Relaxed structures from a DFT study of CH3CH adsorbed on Si-terminated PtSi(011) (axes b < a < c)

They can include metastable forms and reference structures, such as a clean host or a free molecule. Learned potentials proposed many of the starting structures, and made any amorphous part.

A slab (C2H4Pt48Si48), relaxed in rev-vdW-DF2 with the first 48 atoms held:
102
Lattice="13.2958 0 0 -5.9615 11.8844 0 0 0 25" pbc="T T F"
Si 6.135 1.099 6
Si 12.101 1.52 6
Si 1.321 4.07 6
Si 7.286 4.491 6
Si -3.494 7.041 6
Si 2.472 7.462 6
Si 4.988 10.012 6
Si -2.342 10.433 6
Pt 3.877 0.831 6.859
Pt 8.06 2.352 6.859
Pt -0.938 3.802 6.859
Pt 3.245 5.323 6.859
Pt 7.544 6.773 6.859
Pt -1.569 8.294 6.859
Pt 2.729 9.744 6.859
Pt 6.912 11.265 6.859
Pt 10.164 0.376 7.21
Pt 1.167 1.826 7.21
Pt 5.35 3.347 7.21
Pt 9.648 4.797 7.21
Pt 0.535 6.318 7.21
Pt 4.834 7.768 7.21
Pt -4.279 9.289 7.21
Pt 0.019 10.739 7.21
Si 7.906 0.108 8.069
Si 10.422 2.658 8.069
Si 3.091 3.079 8.069
Si 5.607 5.629 8.069
Si -1.723 6.051 8.069
Si 0.793 8.601 8.069
Si 6.758 9.022 8.069
Si -4.021 11.572 8.069
Si 4.608 0.151 9.099
Si 7.124 2.701 9.099
Si -0.206 3.122 9.099
Si 2.31 5.672 9.099
Si 8.275 6.093 9.099
Si -2.505 8.643 9.099
Si 3.461 9.065 9.099
Si 5.977 11.615 9.099
Pt 0.567 0.984 9.958
Pt 4.866 2.433 9.958
Pt 9.049 3.955 9.958
Pt 0.051 5.405 9.958
Pt 4.234 6.926 9.958
Pt 8.533 8.376 9.958
Pt -0.58 9.897 9.958
Pt 3.719 11.347 9.958
Pt 5.83 9.428 10.226
Pt -3.288 10.886 10.236
Pt 6.954 0.477 10.268
Pt 11.172 1.967 10.267
Pt 2.136 3.441 10.272
Pt 6.351 4.927 10.271
Pt -2.682 6.415 10.257
Pt 1.534 7.899 10.263
Si 6.604 7.229 11.028
Si 2.845 1.291 11.118
Si 8.941 1.645 11.129
Si -1.968 4.274 11.115
Si -0.701 7.573 11.112
Si 1.693 10.216 11.107
Si 4.121 4.594 11.159
Si 7.805 10.529 11.218
Si -0.454 1.111 12.337
Si 5.526 1.69 12.299
Si 8.02 4.189 12.285
Si 0.712 4.573 12.296
Si 3.107 7.109 12.27
Si -1.543 10.151 12.278
Si 4.37 10.566 12.258
Si 9.149 7.64 12.412
Pt 5.098 8.304 12.677
Pt 1.512 2.375 13.048
Pt 10.016 5.395 13.014
Pt -3.803 9.931 12.981
Pt 10.525 0.95 13.051
Pt 5.684 3.972 13.128
Pt 0.853 6.882 13.07
Pt 0.385 11.374 13.068
Pt 3.61 0.478 13.218
Pt 7.826 1.919 13.208
Pt -1.252 3.353 13.183
Pt 7.249 6.379 13.151
Pt -1.792 7.832 13.195
Pt 2.373 9.331 13.182
Pt 3.008 4.88 13.281
Pt 6.715 10.656 13.352
Si 1.324 0.048 14.113
Si 5.015 6.218 14.14
Si 3.803 2.727 14.189
Si 9.771 3.144 14.153
Si -1.045 5.648 14.161
Si 0.11 9.093 14.162
Si 2.656 11.624 14.156
Si 6.548 8.337 14.561
C 5.361 7.273 15.737
H 3.607 8.572 15.74
H 5.958 6.669 16.442
C 4.207 7.972 16.443
H 3.533 7.242 16.919
H 4.576 8.647 17.231

A slab (C2H4Pt48Si48), relaxed in rev-vdW-DF2 with the first 48 atoms held:
102
Lattice="13.2958 0 0 -5.9615 11.8844 0 0 0 25" pbc="T T F"
Si 6.135 1.099 6
Si 12.101 1.52 6
Si 1.321 4.07 6
Si 7.286 4.491 6
Si -3.494 7.041 6
Si 2.472 7.462 6
Si 4.988 10.012 6
Si -2.342 10.433 6
Pt 3.877 0.831 6.859
Pt 8.06 2.352 6.859
Pt -0.938 3.802 6.859
Pt 3.245 5.323 6.859
Pt 7.544 6.773 6.859
Pt -1.569 8.294 6.859
Pt 2.729 9.744 6.859
Pt 6.912 11.265 6.859
Pt 10.164 0.376 7.21
Pt 1.167 1.826 7.21
Pt 5.35 3.347 7.21
Pt 9.648 4.797 7.21
Pt 0.535 6.318 7.21
Pt 4.834 7.768 7.21
Pt -4.279 9.289 7.21
Pt 0.019 10.739 7.21
Si 7.906 0.108 8.069
Si 10.422 2.658 8.069
Si 3.091 3.079 8.069
Si 5.607 5.629 8.069
Si -1.723 6.051 8.069
Si 0.793 8.601 8.069
Si 6.758 9.022 8.069
Si -4.021 11.572 8.069
Si 4.608 0.151 9.099
Si 7.124 2.701 9.099
Si -0.206 3.122 9.099
Si 2.31 5.672 9.099
Si 8.275 6.093 9.099
Si -2.505 8.643 9.099
Si 3.461 9.065 9.099
Si 5.977 11.615 9.099
Pt 0.567 0.984 9.958
Pt 4.866 2.433 9.958
Pt 9.049 3.955 9.958
Pt 0.051 5.405 9.958
Pt 4.234 6.926 9.958
Pt 8.533 8.376 9.958
Pt -0.58 9.897 9.958
Pt 3.719 11.347 9.958
Pt 6.95 0.471 10.265
Pt 11.174 1.971 10.252
Pt 2.136 3.444 10.277
Pt 6.358 4.937 10.255
Pt -2.679 6.418 10.261
Pt 1.548 7.912 10.265
Pt 5.81 9.384 10.262
Pt -3.272 10.884 10.263
Si 2.857 1.3 11.116
Si 8.935 1.647 11.112
Si -1.97 4.274 11.113
Si 4.13 4.61 11.125
Si 6.515 7.237 11.121
Si -0.684 7.581 11.114
Si 1.698 10.215 11.118
Si 7.779 10.567 11.156
Si -0.45 1.208 12.279
Si 5.538 1.664 12.279
Si 8.048 4.209 12.291
Si 0.721 4.604 12.286
Si 3.226 7.161 12.286
Si 9.204 7.594 12.288
Si -1.583 10.143 12.272
Si 4.38 10.557 12.304
Pt 10.503 1 13
Pt 5.725 3.97 13.044
Pt 10.037 5.405 13.039
Pt 0.904 6.918 13.04
Pt 5.2 8.364 13.042
Pt -3.901 9.914 13.034
Pt 0.385 11.347 13.047
Pt 1.531 2.391 13.073
Pt 3.619 0.456 13.218
Pt 7.823 1.913 13.197
Pt -1.233 3.398 13.192
Pt 3.01 4.858 13.201
Pt 7.249 6.378 13.204
Pt -1.787 7.851 13.19
Pt 2.419 9.337 13.195
Pt 6.639 10.827 13.282
Si 1.369 0.167 14.122
Si 7.499 8.674 14.138
Si 2.655 11.636 14.15
Si 3.838 2.734 14.17
Si 9.769 3.155 14.153
Si -0.995 5.692 14.156
Si 4.956 6.114 14.162
Si 0.145 9.088 14.161
C -5.838 11.655 15.395
H 12.361 1.655 15.621
H 7.702 10.735 15.945
C 12.556 0.724 16.168
H 11.584 0.267 16.422
H -0.244 0.986 17.12

A slab (C2H4Pt48Si48), relaxed in rev-vdW-DF2 with the first 48 atoms held:
102
Lattice="13.2958 0 0 -5.9615 11.8844 0 0 0 25" pbc="T T F"
Si 6.135 1.099 6
Si 12.101 1.52 6
Si 1.321 4.07 6
Si 7.286 4.491 6
Si -3.494 7.041 6
Si 2.472 7.462 6
Si 4.988 10.012 6
Si -2.342 10.433 6
Pt 3.877 0.831 6.859
Pt 8.06 2.352 6.859
Pt -0.938 3.802 6.859
Pt 3.245 5.323 6.859
Pt 7.544 6.773 6.859
Pt -1.569 8.294 6.859
Pt 2.729 9.744 6.859
Pt 6.912 11.265 6.859
Pt 10.164 0.376 7.21
Pt 1.167 1.826 7.21
Pt 5.35 3.347 7.21
Pt 9.648 4.797 7.21
Pt 0.535 6.318 7.21
Pt 4.834 7.768 7.21
Pt -4.279 9.289 7.21
Pt 0.019 10.739 7.21
Si 7.906 0.108 8.069
Si 10.422 2.658 8.069
Si 3.091 3.079 8.069
Si 5.607 5.629 8.069
Si -1.723 6.051 8.069
Si 0.793 8.601 8.069
Si 6.758 9.022 8.069
Si -4.021 11.572 8.069
Si 4.608 0.151 9.099
Si 7.124 2.701 9.099
Si -0.206 3.122 9.099
Si 2.31 5.672 9.099
Si 8.275 6.093 9.099
Si -2.505 8.643 9.099
Si 3.461 9.065 9.099
Si 5.977 11.615 9.099
Pt 0.567 0.984 9.958
Pt 4.866 2.433 9.958
Pt 9.049 3.955 9.958
Pt 0.051 5.405 9.958
Pt 4.234 6.926 9.958
Pt 8.533 8.376 9.958
Pt -0.58 9.897 9.958
Pt 3.719 11.347 9.958
Pt 6.953 0.474 10.265
Pt 11.176 1.968 10.266
Pt 2.135 3.441 10.254
Pt 6.356 4.946 10.264
Pt -2.675 6.413 10.256
Pt 1.548 7.91 10.263
Pt 5.807 9.383 10.273
Pt -3.269 10.883 10.27
Si 2.845 1.303 11.123
Si 8.945 1.639 11.12
Si -1.962 4.269 11.119
Si 4.122 4.61 11.118
Si -0.686 7.582 11.119
Si 1.695 10.215 11.116
Si 7.788 10.564 11.121
Si 6.53 7.236 11.155
Si -0.422 1.237 12.281
Si 5.533 1.639 12.287
Si 8.055 4.187 12.304
Si 0.724 4.625 12.293
Si 3.235 7.181 12.285
Si 9.197 7.568 12.264
Si -1.591 10.136 12.285
Si 4.395 10.556 12.273
Pt 10.548 0.971 13.048
Pt 1.557 2.44 13.041
Pt 5.725 3.943 13.041
Pt 10.056 5.384 13.015
Pt 0.905 6.938 13.041
Pt 0.395 11.336 13.042
Pt 5.23 8.383 13.057
Pt -3.934 9.872 13.055
Pt 3.571 0.412 13.198
Pt 7.84 1.888 13.197
Pt -1.223 3.393 13.2
Pt 3.026 4.882 13.202
Pt -1.797 7.851 13.201
Pt 2.436 9.351 13.193
Pt 6.699 10.865 13.232
Pt 7.287 6.327 13.282
Si 4.965 6.127 14.107
Si 7.455 8.726 14.129
Si 1.305 0.202 14.17
Si 3.818 2.713 14.166
Si 9.787 3.131 14.155
Si -0.992 5.694 14.165
Si 0.147 9.09 14.156
Si 2.676 11.631 14.166
C 7.853 7.378 15.309
H 8.933 7.214 15.415
H 5.989 7.198 16.426
C 7.067 7 16.535
H 7.196 5.934 16.782
H 7.426 7.584 17.401

A slab (C2H4Pt48Si48), relaxed in rev-vdW-DF2 with the first 48 atoms held:
102
Lattice="13.2958 0 0 -5.9615 11.8844 0 0 0 25" pbc="T T F"
Si 6.135 1.099 6
Si 12.101 1.52 6
Si 1.321 4.07 6
Si 7.286 4.491 6
Si -3.494 7.041 6
Si 2.472 7.462 6
Si 4.988 10.012 6
Si -2.342 10.433 6
Pt 3.877 0.831 6.859
Pt 8.06 2.352 6.859
Pt -0.938 3.802 6.859
Pt 3.245 5.323 6.859
Pt 7.544 6.773 6.859
Pt -1.569 8.294 6.859
Pt 2.729 9.744 6.859
Pt 6.912 11.265 6.859
Pt 10.164 0.376 7.21
Pt 1.167 1.826 7.21
Pt 5.35 3.347 7.21
Pt 9.648 4.797 7.21
Pt 0.535 6.318 7.21
Pt 4.834 7.768 7.21
Pt -4.279 9.289 7.21
Pt 0.019 10.739 7.21
Si 7.906 0.108 8.069
Si 10.422 2.658 8.069
Si 3.091 3.079 8.069
Si 5.607 5.629 8.069
Si -1.723 6.051 8.069
Si 0.793 8.601 8.069
Si 6.758 9.022 8.069
Si -4.021 11.572 8.069
Si 4.608 0.151 9.099
Si 7.124 2.701 9.099
Si -0.206 3.122 9.099
Si 2.31 5.672 9.099
Si 8.275 6.093 9.099
Si -2.505 8.643 9.099
Si 3.461 9.065 9.099
Si 5.977 11.615 9.099
Pt 0.567 0.984 9.958
Pt 4.866 2.433 9.958
Pt 9.049 3.955 9.958
Pt 0.051 5.405 9.958
Pt 4.234 6.926 9.958
Pt 8.533 8.376 9.958
Pt -0.58 9.897 9.958
Pt 3.719 11.347 9.958
Pt 6.95 0.469 10.255
Pt 11.17 1.972 10.262
Pt 2.14 3.443 10.252
Pt 6.364 4.939 10.261
Pt -2.674 6.413 10.263
Pt 1.547 7.91 10.276
Pt 5.804 9.387 10.264
Pt -3.268 10.88 10.265
Si 2.854 1.297 11.112
Si 8.935 1.64 11.121
Si 4.13 4.612 11.113
Si 6.509 7.244 11.114
Si -0.693 7.593 11.116
Si 1.695 10.216 11.125
Si 7.796 10.554 11.118
Si -1.951 4.263 11.155
Si -0.435 1.221 12.304
Si 5.541 1.653 12.291
Si 8.049 4.204 12.288
Si 0.708 4.597 12.279
Si 3.219 7.166 12.286
Si 9.203 7.59 12.272
Si -1.57 10.153 12.279
Si 4.381 10.551 12.286
Pt 10.533 0.97 13.042
Pt 1.572 2.408 13
Pt 5.719 3.967 13.039
Pt 10.037 5.414 13.034
Pt 5.205 8.366 13.04
Pt -3.899 9.889 13.047
Pt 0.408 11.354 13.044
Pt 0.877 6.898 13.073
Pt 3.59 0.423 13.196
Pt 7.839 1.911 13.204
Pt 3.017 4.878 13.192
Pt 7.245 6.38 13.19
Pt -1.789 7.896 13.218
Pt 2.42 9.325 13.201
Pt 6.688 10.805 13.195
Pt -1.206 3.361 13.281
Si 1.303 0.163 14.149
Si 9.779 3.164 14.136
Si -1.038 5.756 14.123
Si 3.828 2.719 14.153
Si 4.96 6.12 14.156
Si 7.485 8.661 14.162
Si 0.15 9.114 14.17
Si 2.669 11.628 14.163
C -0.832 4.463 15.395
H 1.329 4.372 15.622
H -1.762 4.266 15.945
C 0.409 4.124 16.168
H 0.442 3.051 16.422
H 0.418 4.684 17.12

A slab (C2H4Pt48Si48), relaxed in rev-vdW-DF2 with the first 48 atoms held:
102
Lattice="13.2958 0 0 -5.9615 11.8844 0 0 0 25" pbc="T T F"
Si 6.135 1.099 6
Si 12.101 1.52 6
Si 1.321 4.07 6
Si 7.286 4.491 6
Si -3.494 7.041 6
Si 2.472 7.462 6
Si 4.988 10.012 6
Si -2.342 10.433 6
Pt 3.877 0.831 6.859
Pt 8.06 2.352 6.859
Pt -0.938 3.802 6.859
Pt 3.245 5.323 6.859
Pt 7.544 6.773 6.859
Pt -1.569 8.294 6.859
Pt 2.729 9.744 6.859
Pt 6.912 11.265 6.859
Pt 10.164 0.376 7.21
Pt 1.167 1.826 7.21
Pt 5.35 3.347 7.21
Pt 9.648 4.797 7.21
Pt 0.535 6.318 7.21
Pt 4.834 7.768 7.21
Pt -4.279 9.289 7.21
Pt 0.019 10.739 7.21
Si 7.906 0.108 8.069
Si 10.422 2.658 8.069
Si 3.091 3.079 8.069
Si 5.607 5.629 8.069
Si -1.723 6.051 8.069
Si 0.793 8.601 8.069
Si 6.758 9.022 8.069
Si -4.021 11.572 8.069
Si 4.608 0.151 9.099
Si 7.124 2.701 9.099
Si -0.206 3.122 9.099
Si 2.31 5.672 9.099
Si 8.275 6.093 9.099
Si -2.505 8.643 9.099
Si 3.461 9.065 9.099
Si 5.977 11.615 9.099
Pt 0.567 0.984 9.958
Pt 4.866 2.433 9.958
Pt 9.049 3.955 9.958
Pt 0.051 5.405 9.958
Pt 4.234 6.926 9.958
Pt 8.533 8.376 9.958
Pt -0.58 9.897 9.958
Pt 3.719 11.347 9.958
Pt 6.957 0.47 10.262
Pt 11.171 1.971 10.263
Pt 2.136 3.443 10.265
Pt 6.359 4.942 10.252
Pt -2.678 6.415 10.277
Pt 1.544 7.908 10.255
Pt 5.802 9.388 10.261
Pt -3.267 10.883 10.264
Si 2.845 1.302 11.118
Si -1.957 4.271 11.116
Si 4.121 4.618 11.112
Si 6.512 7.245 11.114
Si -0.684 7.581 11.125
Si 1.701 10.207 11.121
Si 7.798 10.551 11.113
Si 8.926 1.653 11.155
Si -0.435 1.229 12.272
Si 5.528 1.643 12.304
Si 8.033 4.179 12.279
Si 0.724 4.635 12.279
Si 3.235 7.179 12.291
Si 9.203 7.575 12.286
Si -1.587 10.132 12.286
Si 4.39 10.564 12.288
Pt 10.542 0.999 13.033
Pt 1.533 2.434 13.047
Pt 5.689 3.97 13
Pt 0.911 6.941 13.044
Pt 5.224 8.375 13.04
Pt -3.91 9.889 13.04
Pt 0.386 11.335 13.041
Pt 10.014 5.362 13.074
Pt 3.566 0.423 13.195
Pt -1.194 3.426 13.218
Pt 3.01 4.884 13.196
Pt 7.249 6.369 13.193
Pt -1.804 7.829 13.201
Pt 2.435 9.349 13.204
Pt 6.696 10.821 13.19
Pt 7.787 1.914 13.281
Si 3.803 2.722 14.149
Si 9.852 3.138 14.122
Si 2.685 11.645 14.136
Si 1.292 0.174 14.162
Si -0.975 5.705 14.17
Si 4.956 6.125 14.153
Si 7.488 8.663 14.156
Si 0.143 9.084 14.162
C 8.604 2.744 15.396
H 7.547 4.628 15.621
H 8.845 1.823 15.944
C 7.743 3.697 16.169
H 6.772 3.242 16.428
H 8.244 3.959 17.118
